Relaxed point defects in Lu2MoO6 (C2/c)

Each is one defect in a periodic cell, named by the atoms that it adds and removes. Nearby atoms may have rearranged, and its site needn't be the most stable one. Unless it was free, the lattice is the bulk crystal's, which may come from another functional.

One O vacancy (Lu16Mo8O47, charge +2), loosely relaxed in r2SCAN:
71
Lattice="6.4243 5.4325 4.9706 -6.4243 5.4325 -4.9706 -3.3617 0 9.9644" pbc="T T T"
Lu -4.383 4.142 -3.099
O -5.923 5.372 -2.097
O -3.225 5.857 -1.837
O -3.319 3.138 -1.153
O -1.745 7.81 -0.652
O -1.036 2.504 -0.455
Lu -4.989 6.459 -0.432
O -1.323 5.059 0.056
Mo -2.54 3.809 0.353
O -6.688 5.6 0.437
O -3.998 4.814 0.776
Lu -0.463 1.067 1.12
Lu -0.485 6.897 1.259
O -4.149 7.688 1.294
O -2.021 2.994 1.922
Lu -6.004 4.101 1.933
Mo 1.768 4.019 2.043
O -1.869 8.325 2.118
O 0.307 4.98 2.419
O -2.188 5.791 2.6
O -7.578 5.168 2.887
Mo -3.483 6.984 2.854
O 0.677 7.819 3.102
O -4.913 5.964 3.196
O 1.838 2.978 3.466
Lu -1.212 9.713 3.75
O -4.971 3.169 3.78
Lu -1.373 4.08 3.864
O 2.355 5.849 4.217
Lu -6.855 6.639 4.357
O -3.183 7.823 4.416
O -2.697 2.538 4.597
O 5.081 5.189 4.583
Mo 0.991 6.948 4.659
O -0.341 5.793 4.942
O -2.977 5.088 5.076
Mo -4.313 3.889 5.308
O -8.44 5.582 5.359
O -0.6 8.299 5.41
O -0.183 3.064 5.555
Lu 3.49 4.177 5.631
O -5.768 4.862 5.665
O 1.777 7.644 6.148
Lu -2.062 1.117 6.228
Lu -2.074 6.904 6.263
O -5.888 7.642 6.271
O -4.065 3.006 6.845
O 1.557 4.894 6.801
Mo 0.11 3.889 7.14
O 4.231 5.62 7.057
O -3.568 8.26 7.102
O -1.191 5.077 7.436
O -3.812 5.736 7.568
Mo -5.167 6.901 7.76
O -1.49 2.518 7.878
Lu 2.68 6.659 8.114
O -1.019 7.753 8.132
O 0.813 3.155 8.653
Lu -2.945 3.919 8.678
Lu -2.921 9.67 8.696
O 0.745 5.952 9.324
O 3.448 5.194 9.566
Mo -0.744 6.879 9.679
O -1.972 5.599 10.043
O -2.403 8.232 10.343
Lu 1.884 4.106 10.551
O -2.048 2.953 10.662
O -0.096 7.647 11.181
O -0.026 4.842 11.82
O 2.589 5.61 12.044
Lu 0.997 6.659 13.002

One O vacancy (Lu16Mo8O47, charge +1, atomic moments summing to 0.9 μB), loosely relaxed in r2SCAN:
71
Lattice="6.4243 5.4325 4.9706 -6.4243 5.4325 -4.9706 -3.3617 0 9.9644" pbc="T T T"
Lu -4.395 4.117 -3.088
O -5.927 5.367 -2.097
O -3.223 5.856 -1.863
O -3.379 3.111 -1.178
O -1.753 7.809 -0.662
O -1.013 2.465 -0.475
Lu -4.97 6.432 -0.42
O -1.279 5.029 0.06
Mo -2.564 3.737 0.373
O -6.716 5.631 0.422
O -4.057 4.848 0.779
Lu -0.478 1.067 1.125
Lu -0.516 6.853 1.21
O -4.18 7.712 1.311
Lu -5.952 4.14 1.903
O -1.941 2.973 1.992
Mo 1.779 4.015 2.059
O -1.881 8.313 2.102
O 0.323 4.969 2.431
O -2.19 5.792 2.604
Mo -3.481 6.984 2.847
O -7.567 5.167 2.886
O 0.639 7.806 3.066
O -4.916 5.98 3.214
O 1.865 2.979 3.489
Lu -1.22 9.714 3.74
O -4.97 3.175 3.775
Lu -1.372 4.077 3.859
O 2.353 5.831 4.216
Lu -6.865 6.642 4.362
O -3.168 7.826 4.41
O -2.706 2.543 4.625
O 5.07 5.171 4.586
Mo 1.004 6.981 4.64
O -0.333 5.815 4.931
O -2.982 5.102 5.078
Mo -4.31 3.898 5.311
O -8.444 5.582 5.363
O -0.573 8.318 5.404
O -0.185 3.08 5.554
Lu 3.469 4.177 5.625
O -5.774 4.861 5.664
O 1.808 7.647 6.148
Lu -2.073 1.12 6.242
Lu -2.051 6.913 6.25
O -5.868 7.635 6.256
O 1.544 4.905 6.814
O -4.067 3.024 6.854
Mo 0.102 3.892 7.148
O 4.22 5.606 7.056
O -3.555 8.268 7.098
O -1.197 5.08 7.436
O -3.793 5.749 7.556
Mo -5.161 6.89 7.756
O -1.488 2.528 7.885
Lu 2.693 6.676 8.111
O -1.009 7.746 8.121
O 0.815 3.161 8.661
Lu -2.987 3.936 8.71
Lu -2.92 9.681 8.696
O 0.753 5.954 9.323
O 3.443 5.195 9.567
Mo -0.742 6.879 9.672
O -1.957 5.597 10.044
O -2.406 8.22 10.325
Lu 1.883 4.113 10.56
O -2.036 2.949 10.678
O -0.088 7.651 11.169
O -0.018 4.835 11.816
O 2.574 5.62 12.052
Lu 0.969 6.668 13.026

One Lu vacancy (Lu15Mo8O48, charge -3), loosely relaxed in r2SCAN:
71
Lattice="6.4243 5.4325 4.9706 -6.4243 5.4325 -4.9706 -3.3617 0 9.9644" pbc="T T T"
Lu -4.339 4.114 -3.118
O -5.899 5.217 -2.115
O -3.243 6.014 -1.791
O -3.208 3.245 -1.276
O -1.58 7.973 -0.707
Lu -5.174 6.699 -0.604
O -0.99 2.513 -0.406
O -1.328 5.066 0.02
Mo -2.613 3.937 0.3
O -6.756 5.662 0.4
O -4.132 4.847 0.637
Lu -0.419 1.159 1.242
O -4.201 7.606 1.226
O -2.333 3.031 1.854
Lu -6.029 4.165 1.898
Mo 1.777 3.939 2.184
O -2.144 8.371 2.297
O 0.491 5.065 2.467
O -2.315 5.648 2.607
Mo -3.427 6.979 2.804
O 0.152 2.512 2.892
O -7.623 5.188 2.89
O -5.014 6.049 3.15
O 0.743 7.973 3.196
O -4.941 3.265 3.744
Lu -1.262 3.953 3.692
Lu -1.22 9.723 3.728
O 2.372 3.245 3.759
O 2.407 6.013 4.278
Lu -6.846 6.697 4.373
O -3.322 7.692 4.486
O -2.705 2.52 4.575
O 5.061 5.217 4.601
Mo 0.925 6.975 4.625
O -0.418 5.794 4.854
O -2.987 5.057 5.113
Mo -4.303 3.905 5.322
O -8.435 5.661 5.384
O -0.694 8.345 5.369
O -0.211 3.04 5.579
Lu 3.502 4.111 5.603
O -5.76 4.878 5.711
Lu -2.099 1.145 6.225
Lu -2.101 6.92 6.223
O 1.603 7.655 6.185
O -5.804 7.659 6.268
O 1.562 4.873 6.739
O -3.985 3.042 6.873
Mo 0.101 3.906 7.129
O 4.237 5.659 7.066
O -3.505 8.346 7.081
O -1.214 5.059 7.337
O -3.782 5.796 7.597
Mo -5.124 6.977 7.827
O -1.494 2.522 7.875
O -0.881 7.695 7.964
Lu 2.648 6.696 8.077
O 0.74 3.266 8.707
Lu -2.979 9.726 8.723
Lu -2.938 3.954 8.758
O 0.813 6.047 9.295
O 3.425 5.188 9.56
Mo -0.771 6.981 9.644
O -1.884 5.651 9.844
O -2.054 8.372 10.156
O -1.866 3.034 10.596
Lu 1.831 4.167 10.552
O 0.011 7.611 11.217
O -0.067 4.853 11.813
O 2.558 5.662 12.048
Lu 0.977 6.699 13.051

One Mo vacancy (Lu16Mo7O48, charge -6), loosely relaxed in r2SCAN:
71
Lattice="6.4243 5.4325 4.9706 -6.4243 5.4325 -4.9706 -3.3617 0 9.9644" pbc="T T T"
Lu -4.108 4.252 -3.062
O -5.818 5.184 -2.139
O -3.246 5.95 -1.833
O -3.292 3.166 -1.31
Lu -5.12 6.762 -0.731
O -1.13 7.905 -0.442
O -1.209 2.517 -0.321
O -1.39 5.061 0.223
Mo -2.65 3.815 0.304
O -6.683 5.669 0.337
O -4.187 4.701 0.634
O -4.014 7.585 1.13
Lu -0.191 1.204 1.167
Lu -0.36 6.806 1.382
Lu -6.104 4.095 1.829
O -2.506 3.01 1.913
O -1.848 8.263 2.194
O -2.339 5.663 2.644
Mo -3.535 6.955 2.787
O -7.649 5.157 2.851
O -0.01 2.418 2.987
O 0.263 5.434 3.002
O -5.079 6.109 3.042
O 0.576 7.922 3.422
O 3.068 2.984 3.605
O -4.876 3.359 3.609
Lu -1.184 9.72 3.723
Lu -1.205 3.946 3.77
O 2.584 5.848 4.229
Lu -6.993 6.822 4.37
O -3.366 7.781 4.364
O 5.248 5.218 4.476
Mo 0.945 6.56 4.492
O -2.773 2.526 4.635
O -3.057 5.106 5.159
Mo -4.351 3.887 5.306
O -8.343 5.434 5.349
O -0.461 5.653 5.368
Lu 3.723 4.063 5.484
O -0.084 3.075 5.551
O -5.703 5.034 5.562
O -1.042 8.464 5.561
O 1.449 7.428 6.055
O -5.805 7.734 6.117
Lu -2.05 1.097 6.168
Lu -2.255 6.93 6.428
O 1.69 4.787 6.694
O -4 3.194 6.971
O 4.348 5.645 6.98
Mo 0.045 4.071 7.056
O -3.704 8.509 7.087
O -1.431 2.562 7.645
O -1.377 5.079 7.553
O -4.027 6.016 7.713
Mo -5.356 7.314 7.848
Lu 2.718 6.71 7.939
O -1.221 7.673 8.328
O 0.701 3.378 8.603
Lu -2.902 3.912 8.838
Lu -2.804 9.441 8.87
O 0.768 6.103 8.962
O 3.404 5.205 9.442
Mo -0.665 6.739 9.938
O -2.211 5.721 10.014
O -2.048 2.642 10.238
Lu 1.736 4.307 10.491
O -2.122 8.125 10.754
O 0.317 7.977 10.932
O -0.03 5.496 11.288
O 2.577 5.763 11.92
Lu 1.023 6.679 12.967

One interstitial O atom (Lu16Mo8O49, charge -2), loosely relaxed in r2SCAN:
73
Lattice="6.4243 5.4325 4.9706 -6.4243 5.4325 -4.9706 -3.3617 0 9.9644" pbc="T T T"
Lu -4.392 4.132 -3.094
O -5.915 5.253 -2.066
O -3.283 6.037 -1.849
O -3.243 3.259 -1.247
Lu -5.185 6.745 -0.595
O -1.563 7.839 -0.613
O -0.996 2.58 -0.384
O -1.359 5.159 0.097
Mo -2.619 3.937 0.317
O -6.766 5.733 0.429
O -4.101 4.893 0.643
Lu -0.404 6.964 1.232
O -4.027 7.62 1.199
Lu -0.391 1.195 1.255
O -2.294 3.061 1.862
Lu -6.002 4.21 1.867
O -1.87 8.371 2.143
Mo 1.756 3.966 2.21
O 0.456 5.18 2.46
O -2.214 5.788 2.617
Mo -3.505 7.004 2.833
O 0.18 2.601 2.909
O -7.597 5.188 2.902
O -4.943 6.003 3.145
O 0.648 7.893 3.156
O -4.506 3.577 3.376
O 2.435 3.248 3.739
Lu -1.267 4.022 3.769
Lu -1.256 9.744 3.764
O 2.409 5.995 4.267
Lu -6.82 6.657 4.363
O -3.134 7.786 4.444
O -2.516 2.507 4.584
O 5.079 5.266 4.59
Mo 0.956 6.962 4.652
O -0.388 5.817 4.923
Mo -4.298 3.733 5.195
O -3.017 5.016 5.154
O -8.41 5.7 5.397
O -0.67 8.351 5.443
Lu 3.53 4.198 5.605
O -5.826 4.594 5.583
O -0.035 3.192 5.658
O 1.682 7.714 6.116
O -5.73 7.579 6.171
Lu -2.154 1.17 6.278
Lu -2.074 6.885 6.273
O 1.583 5.032 6.829
O -3.96 2.945 6.877
O 4.284 5.676 7.077
Mo 0.153 3.997 7.243
O -3.508 8.273 7.15
O -1.337 5.032 7.304
O -3.908 5.716 7.576
Mo -5.141 6.955 7.792
O -1.417 2.555 7.953
Lu 2.743 6.816 8.046
O -0.838 7.691 8.228
O 1.056 2.978 8.466
Lu -2.9 3.974 8.715
Lu -2.949 9.726 8.751
O 0.279 5.159 9.239
O 3.385 5.226 9.548
Mo -0.543 6.736 9.741
O 1.354 7.245 9.805
O -2.145 5.796 9.893
O -2.512 8.462 10.425
Lu 1.88 4.097 10.536
O -1.837 3.072 10.639
O -0.473 7.402 11.443
O -0.078 4.819 11.829
O 2.561 5.568 12.059
Lu 1.047 6.745 13.02

One interstitial Lu atom (Lu17Mo8O48, charge +3), loosely relaxed in r2SCAN:
73
Lattice="6.4243 5.4325 4.9706 -6.4243 5.4325 -4.9706 -3.3617 0 9.9644" pbc="T T T"
Lu -4.008 4.205 -3.051
O -5.846 4.995 -2.01
O -3.216 5.909 -1.801
O -3.395 3.129 -1.187
Lu -5.152 6.595 -0.588
O -1.418 7.681 -0.609
O -1.08 2.519 -0.528
O -1.361 4.993 0.037
Mo -2.707 3.859 0.321
O -6.79 5.649 0.407
O -4.071 4.929 0.741
Lu -0.419 1.595 1.247
Lu -0.42 6.635 1.245
Lu -0.419 9.665 1.245
O -4.128 7.663 1.275
O -2.217 3.024 1.863
Lu -5.969 4.199 1.932
O -1.833 8.333 2.032
Mo 1.867 3.86 2.169
O 0.521 4.994 2.455
O -2.104 5.769 2.545
Mo -3.434 6.952 2.799
O -7.54 5.295 2.898
O 0.24 2.52 3.02
O 0.575 7.681 3.102
O -4.878 6.015 3.208
O 2.557 3.128 3.677
O -4.959 3.204 3.734
Lu -1.207 3.984 3.797
Lu -1.366 9.674 3.997
O 2.375 5.909 4.29
O -3.088 7.896 4.302
Lu -6.94 6.741 4.432
O 5.005 4.994 4.5
O -2.68 2.601 4.561
Mo 0.943 6.964 4.675
O -2.949 5.148 4.998
O -0.339 5.765 4.988
Mo -4.26 3.958 5.229
O -8.579 5.652 5.441
Lu 3.166 4.206 5.54
O -0.6 8.296 5.489
O -5.748 4.96 5.575
O -0.162 3.091 5.683
O 1.79 7.768 6.101
Lu -2.1 1.252 6.227
Lu -2.101 6.888 6.228
O -5.99 7.768 6.354
O -4.04 3.09 6.774
O 1.546 4.96 6.88
O 4.377 5.651 7.012
O -3.601 8.296 6.969
Mo 0.058 3.96 7.227
O -1.253 5.149 7.459
O -3.864 5.765 7.469
Mo -5.145 6.964 7.781
O -1.522 2.601 7.894
Lu 2.739 6.74 8.024
O -1.114 7.896 8.154
Lu -2.834 9.675 8.462
O 0.758 3.203 8.72
Lu -2.995 3.984 8.659
O 0.677 6.014 9.247
O 3.34 5.293 9.556
Mo -0.767 6.951 9.656
O -2.098 5.769 9.911
O -2.369 8.331 10.424
Lu 1.769 4.198 10.522
O -1.984 3.025 10.593
O -0.073 7.663 11.179
O -0.129 4.929 11.714
O 2.59 5.648 12.048
Lu 0.952 6.594 13.042

One interstitial Mo atom (Lu16Mo9O48, charge +6), loosely relaxed in r2SCAN:
73
Lattice="6.4243 5.4325 4.9706 -6.4243 5.4325 -4.9706 -3.3617 0 9.9644" pbc="T T T"
Lu -4.019 4.176 -3.038
O -5.978 4.953 -2.132
O -3.323 5.916 -1.805
O -3.433 3.17 -1.205
O -1.419 7.663 -0.705
O -1.123 2.559 -0.598
Lu -5.166 6.678 -0.496
O -1.411 5.025 0.045
Mo -2.755 3.904 0.312
O -6.775 5.571 0.389
O 0.703 8.592 0.615
O -4.107 4.954 0.79
Lu -0.431 1.884 1.233
Lu -0.434 6.705 1.235
Mo -0.433 9.954 1.24
O -3.984 7.63 1.33
O -2.236 3.064 1.869
O -1.572 8.591 1.862
Lu -6.015 4.132 1.966
Mo 1.887 3.9 2.159
O 0.546 5.025 2.424
O -2.085 5.841 2.554
O -7.613 5.242 2.932
Mo -3.554 6.806 2.867
O 0.263 2.558 3.064
O -4.993 5.874 3.242
O 0.564 7.659 3.173
O 2.573 3.168 3.674
O -5.026 3.075 3.785
Lu -1.217 3.997 3.816
Lu -1.339 9.545 4.045
O -3.062 7.874 4.213
O 2.461 5.917 4.278
Lu -6.998 6.746 4.403
O -2.681 2.595 4.587
O 5.115 4.96 4.614
Mo 0.975 6.901 4.706
O -3.018 5.139 4.932
O -0.293 5.683 5.026
Mo -4.32 3.92 5.22
Lu 3.151 4.174 5.504
O -8.761 5.687 5.518
O -0.618 8.206 5.542
O -5.831 4.907 5.559
O -0.062 3.023 5.683
O 1.804 7.751 6.11
Lu -2.116 1.178 6.219
Lu -2.112 6.787 6.216
O -6.028 7.749 6.326
O -4.159 3.019 6.748
O 1.606 4.909 6.876
O 4.537 5.687 6.93
O -3.602 8.206 6.893
Mo 0.095 3.92 7.215
O -3.935 5.682 7.406
O -1.202 5.143 7.505
Mo -5.201 6.901 7.73
O -1.541 2.598 7.846
Lu 2.77 6.747 8.034
O -1.163 7.874 8.223
Lu -2.891 9.542 8.397
O 0.804 3.074 8.649
Lu -3.008 4 8.616
O 0.769 5.875 9.196
O 3.383 5.243 9.508
Mo -0.673 6.804 9.569
O -2.144 5.841 9.88
Lu 1.789 4.132 10.476
O -1.989 3.065 10.562
O -0.245 7.629 11.104
O -0.123 4.953 11.645
O 2.546 5.568 12.053
Lu 0.94 6.68 12.93

One interstitial Mo atom (Lu16Mo9O48, charge +5, atomic moments summing to 0.9 μB), loosely relaxed in r2SCAN:
73
Lattice="6.4243 5.4325 4.9706 -6.4243 5.4325 -4.9706 -3.3617 0 9.9644" pbc="T T T"
Lu -4.019 4.188 -3.075
O -5.982 4.943 -2.145
O -3.318 5.92 -1.812
O -3.414 3.174 -1.219
O -1.438 7.661 -0.686
O -1.116 2.544 -0.57
Lu -5.164 6.674 -0.514
O -1.387 5.033 0.034
Mo -2.725 3.9 0.299
O -6.78 5.581 0.361
O -4.095 4.945 0.761
Lu -0.433 1.749 1.236
Lu -0.433 6.732 1.235
Mo -0.432 9.899 1.237
O -4.03 7.636 1.317
O -2.233 3.071 1.856
Lu -5.998 4.138 1.926
O -1.644 8.56 1.899
Mo 1.859 3.9 2.173
O 0.521 5.032 2.438
O -2.096 5.847 2.547
O -7.577 5.256 2.893
Mo -3.548 6.836 2.854
O 0.253 2.543 3.041
O -4.962 5.877 3.229
O 0.574 7.658 3.156
O 2.55 3.175 3.691
O -5.023 3.087 3.779
Lu -1.22 3.99 3.795
Lu -1.385 9.57 4.01
O -3.083 7.873 4.239
O 2.454 5.921 4.283
Lu -6.998 6.731 4.419
O -2.681 2.589 4.573
O 5.12 4.946 4.619
Mo 0.965 6.904 4.695
O -2.999 5.131 4.943
O -0.309 5.692 5.014
Mo -4.297 3.911 5.218
Lu 3.156 4.192 5.547
O -8.661 5.683 5.484
O -0.631 8.225 5.51
O -5.791 4.917 5.56
O -0.096 3.024 5.68
O 1.782 7.744 6.109
Lu -2.113 1.182 6.218
Lu -2.113 6.805 6.218
O -6.007 7.744 6.326
O -4.126 3.023 6.756
O 1.565 4.919 6.876
O -3.594 8.226 6.926
O 4.436 5.683 6.955
Mo 0.072 3.912 7.217
O -3.918 5.693 7.421
O -1.226 5.133 7.494
Mo -5.192 6.904 7.741
O -1.545 2.591 7.863
Lu 2.774 6.732 8.018
O -1.144 7.875 8.197
Lu -2.841 9.573 8.425
Lu -3.005 3.995 8.642
O 0.798 3.086 8.656
O 0.736 5.877 9.208
O 3.352 5.255 9.543
Mo -0.679 6.835 9.582
O -2.132 5.848 9.889
Lu 1.773 4.136 10.51
O -2.582 8.561 10.536
O -1.993 3.072 10.579
O -0.195 7.635 11.118
O -0.131 4.945 11.675
O 2.554 5.581 12.074
Lu 0.94 6.674 12.95

O in place of one Lu atom (Lu15Mo8O49, charge +1), loosely relaxed in r2SCAN:
72
Lattice="6.4243 5.4325 4.9706 -6.4243 5.4325 -4.9706 -3.3617 0 9.9644" pbc="T T T"
Lu -4.254 4.126 -3.117
O -3.146 5.825 -1.955
O -5.933 5.201 -1.906
O -3.347 3.186 -1.158
O -5.886 6.35 -0.993
O -1.629 7.793 -0.642
O -1.023 2.531 -0.482
O -1.318 5.092 0.032
O -6.718 5.775 0.224
Mo -2.603 3.9 0.349
O -3.994 4.827 0.872
Lu -0.511 1.145 1.091
Lu -0.447 6.883 1.211
O -4.223 7.798 1.452
O -2.1 2.999 1.878
Lu -5.914 4.179 1.899
O -1.828 8.316 2.008
Mo 1.895 4.018 2.104
O 0.389 4.936 2.451
O -2.141 5.799 2.551
O -7.546 5.293 2.732
Mo -3.495 6.962 2.813
O 0.669 7.843 3.061
O -0.175 1.904 3.299
O -4.925 5.991 3.28
O 2.288 3.205 3.58
O -4.948 3.253 3.702
Lu -1.459 9.576 3.721
Lu -1.275 4.025 3.828
O 2.384 5.941 4.194
O -3.119 7.916 4.333
Lu -6.883 6.731 4.391
O 5.08 5.193 4.525
O -2.749 2.61 4.559
Mo 0.998 6.995 4.623
O -0.34 5.858 4.911
O -2.935 5.152 5.037
Mo -4.266 3.964 5.244
O -8.451 5.598 5.413
O -0.598 8.414 5.405
Lu 3.488 4.106 5.515
O -5.77 4.87 5.616
O -0.333 3.163 5.711
O 1.734 7.685 6.139
Lu -2.141 1.319 6.246
Lu -2.074 6.972 6.245
O -5.866 7.723 6.27
O -4.008 3.081 6.796
O 1.561 4.965 6.773
O 4.227 5.573 7.014
O -3.525 8.358 7.054
Mo 0.121 4.004 7.206
O -1.187 5.192 7.479
O -3.778 5.804 7.516
Mo -5.176 6.919 7.759
O -1.553 2.575 7.971
Lu 2.715 6.717 8.032
O -1.015 7.859 8.117
O 0.743 3.264 8.75
Lu -2.971 3.996 8.713
Lu -2.886 9.729 8.658
O 0.757 6.069 9.259
O 3.417 5.288 9.567
Mo -0.751 6.946 9.647
O -2.001 5.689 9.995
O -2.343 8.293 10.329
Lu 1.867 4.192 10.569
O -2.007 2.936 10.742
O -0.053 7.699 11.162
O -0.006 4.978 11.695
O 2.601 5.709 12.045
Lu 0.992 6.709 13.003

O in place of one Lu atom (Lu15Mo8O49, charge +3, atomic moments summing to 1.7 μB), loosely relaxed in r2SCAN:
72
Lattice="6.4243 5.4325 4.9706 -6.4243 5.4325 -4.9706 -3.3617 0 9.9644" pbc="T T T"
Lu -4.335 3.963 -2.904
O -5.812 5.007 -1.885
O -3.215 5.866 -1.85
O -3.522 2.989 -1.083
O -1.569 7.815 -0.688
O -1.159 2.719 -0.456
Lu -5.195 6.5 -0.507
O -1.357 5.185 0.059
Mo -2.542 3.86 0.306
O -4.109 4.844 0.621
O -6.807 5.641 0.698
Lu -0.467 6.924 1.23
O -4.176 7.613 1.237
O -0.717 1.34 1.813
Lu -5.848 4.086 1.881
O -2.466 3.227 1.964
Mo 1.875 3.925 2.027
O -1.953 8.455 2.03
O 0.396 4.866 2.317
O -2.129 5.884 2.586
O -0.219 2.118 2.81
Mo -3.451 7.035 2.811
O 0.565 7.709 3.046
O -4.914 6.028 3.203
O -7.704 5.194 3.495
O 2.204 3.034 3.554
Lu -1.327 4.051 3.749
O -5 3.247 3.828
Lu -1.221 9.614 3.782
O 2.311 5.816 4.19
Lu -6.599 6.977 4.41
O -3.107 7.896 4.366
O 4.862 5.13 4.512
O -2.729 2.631 4.597
Mo 1.004 6.94 4.628
O -8.313 5.556 4.701
O -0.332 5.792 4.889
O -2.99 5.155 5.047
Mo -4.316 3.994 5.346
Lu 3.336 4.022 5.377
O -0.574 8.342 5.403
O -0.106 3.127 5.478
O -5.782 4.963 5.716
Lu -2.172 1.286 6.164
Lu -2.03 6.938 6.225
O 1.642 7.589 6.221
O -5.83 7.721 6.311
O 1.699 4.9 6.756
O -3.982 3.064 6.852
O -3.541 8.27 7.004
Mo 0.183 3.956 7.058
O 4.647 6.066 7.174
O -1.104 5.126 7.37
O -3.776 5.733 7.536
O -1.357 2.553 7.812
Mo -5.147 6.845 7.754
Lu 2.635 6.828 8.094
O -0.999 7.864 8.109
O 0.924 3.28 8.62
Lu -2.899 3.938 8.721
Lu -3.312 9.49 8.749
O 0.76 6.031 9.258
O 3.451 5.297 9.436
Mo -0.718 6.969 9.647
O -2.011 5.753 9.912
O -2.359 8.351 10.388
O -1.784 2.985 10.5
Lu 1.939 4.212 10.497
O -0.035 7.653 11.187
O -0.049 4.911 11.727
O 2.643 5.628 12.071
Lu 0.991 6.681 13.104

O in place of one Lu atom (Lu15Mo8O49, charge -1), loosely relaxed in r2SCAN:
72
Lattice="6.4243 5.4325 4.9706 -6.4243 5.4325 -4.9706 -3.3617 0 9.9644" pbc="T T T"
Lu -4.405 4.154 -3.003
O -5.916 5.278 -2.055
O -3.282 6.042 -1.807
O -3.169 3.288 -1.277
O -1.627 8.098 -0.962
Lu -5.185 6.726 -0.588
O -1.001 2.515 -0.384
O -1.34 5.075 0.027
Mo -2.596 3.934 0.321
O -6.747 5.636 0.416
O 0.632 8.396 0.609
O -4.13 4.845 0.698
Lu -0.421 1.119 1.247
O -0.407 7.567 1.234
O -3.917 7.613 1.276
O -1.389 8.462 1.826
O -2.336 2.975 1.865
Lu -6.034 4.165 1.915
Mo 1.753 3.929 2.174
O 0.499 5.073 2.466
O -2.259 5.594 2.547
Mo -3.511 6.768 2.798
O 0.159 2.513 2.877
O -7.648 5.195 2.887
O -5.039 5.933 3.22
O 0.787 8.09 3.446
Lu -1.226 3.94 3.698
O -5.026 3.177 3.822
O 2.323 3.285 3.775
Lu -1.186 9.658 3.785
O -2.996 7.811 4.146
O 2.444 6.04 4.298
Lu -6.965 6.702 4.384
O 5.082 5.281 4.545
O -2.682 2.565 4.6
Mo 0.952 6.939 4.738
O -0.426 5.773 4.87
O -3.071 5.143 5.044
Mo -4.34 3.915 5.32
O -8.456 5.547 5.378
Lu 3.568 4.159 5.489
O -0.709 8.322 5.528
O -0.107 2.999 5.606
O -5.801 4.845 5.752
O -5.779 7.596 6.14
Lu -2.104 1.128 6.226
Lu -2.099 6.87 6.227
O 1.577 7.6 6.31
O 1.594 4.848 6.708
O -4.086 3.007 6.853
O -3.493 8.324 6.918
Mo 0.136 3.913 7.136
O 4.249 5.55 7.078
O -1.142 5.132 7.404
O -3.777 5.778 7.586
Mo -5.155 6.942 7.715
O -1.522 2.561 7.855
Lu 2.754 6.702 8.071
O -1.19 7.811 8.287
O 0.826 3.172 8.632
Lu -3.016 9.657 8.664
Lu -2.975 3.942 8.758
O 0.817 5.939 9.237
O 3.438 5.195 9.563
Mo -0.705 6.785 9.663
O -1.943 5.595 9.909
Lu 1.824 4.17 10.538
O -1.867 2.974 10.591
O -0.255 7.614 11.187
O -0.074 4.838 11.765
O 2.539 5.639 12.034
Lu 0.985 6.731 13.044

O in place of one Lu atom (Lu15Mo8O49, charge -3), loosely relaxed in r2SCAN:
72
Lattice="6.4243 5.4325 4.9706 -6.4243 5.4325 -4.9706 -3.3617 0 9.9644" pbc="T T T"
Lu -4.36 4.067 -3.147
O -5.785 5.302 -2.111
O -3.195 6.075 -1.753
O -3.141 3.302 -1.33
O -1.544 8.102 -0.895
Lu -5.12 6.722 -0.585
O -0.974 2.535 -0.411
O -1.302 5.094 0.035
Mo -2.575 3.948 0.28
O -6.707 5.659 0.424
O -4.12 4.811 0.641
Lu -0.403 1.181 1.234
O -4.038 7.55 1.26
O -1.284 8.466 1.596
O -2.305 3.012 1.826
Lu -6.067 4.089 1.907
Mo 1.767 3.931 2.2
O 0.494 5.077 2.444
O -2.353 5.579 2.62
O -2.202 8.299 2.731
O 0.174 2.521 2.9
O -7.675 5.129 2.871
Mo -3.572 6.795 2.861
O -5.132 5.883 3.141
O 0.817 8.03 3.254
Lu -1.261 3.918 3.693
Lu -1.076 9.804 3.729
O -4.968 3.184 3.786
O 2.348 3.295 3.813
O 2.421 6.051 4.26
Lu -6.915 6.654 4.367
O -3.449 7.536 4.507
O -2.679 2.484 4.581
O 5.05 5.296 4.581
Mo 0.929 6.969 4.643
O -0.415 5.764 4.832
O -3.022 4.999 5.096
Mo -4.336 3.852 5.348
O -0.7 8.323 5.345
O -8.474 5.608 5.358
O -0.125 2.997 5.578
Lu 3.565 4.147 5.593
O -5.775 4.851 5.742
Lu -2.099 1.093 6.23
Lu -2.088 6.871 6.187
O -5.784 7.619 6.189
O 1.592 7.611 6.217
O 1.592 4.858 6.725
O -3.977 3.001 6.891
O -3.444 8.333 6.999
Mo 0.134 3.888 7.113
O 4.276 5.662 7.091
O -1.21 5.014 7.314
O -3.748 5.779 7.576
Mo -5.091 6.98 7.747
O -1.498 2.495 7.869
O -0.831 7.617 7.911
Lu 2.67 6.656 8.097
O 0.795 3.168 8.631
Lu -3.049 9.688 8.709
Lu -2.915 3.953 8.754
O 0.834 5.955 9.28
O 3.473 5.149 9.564
Mo -0.739 6.947 9.604
O -1.858 5.63 9.828
O -2.003 8.34 10.085
Lu 1.848 4.139 10.513
O -1.861 2.996 10.608
O 0.053 7.592 11.169
O -0.068 4.811 11.81
O 2.535 5.633 12.024
Lu 0.994 6.728 13.03
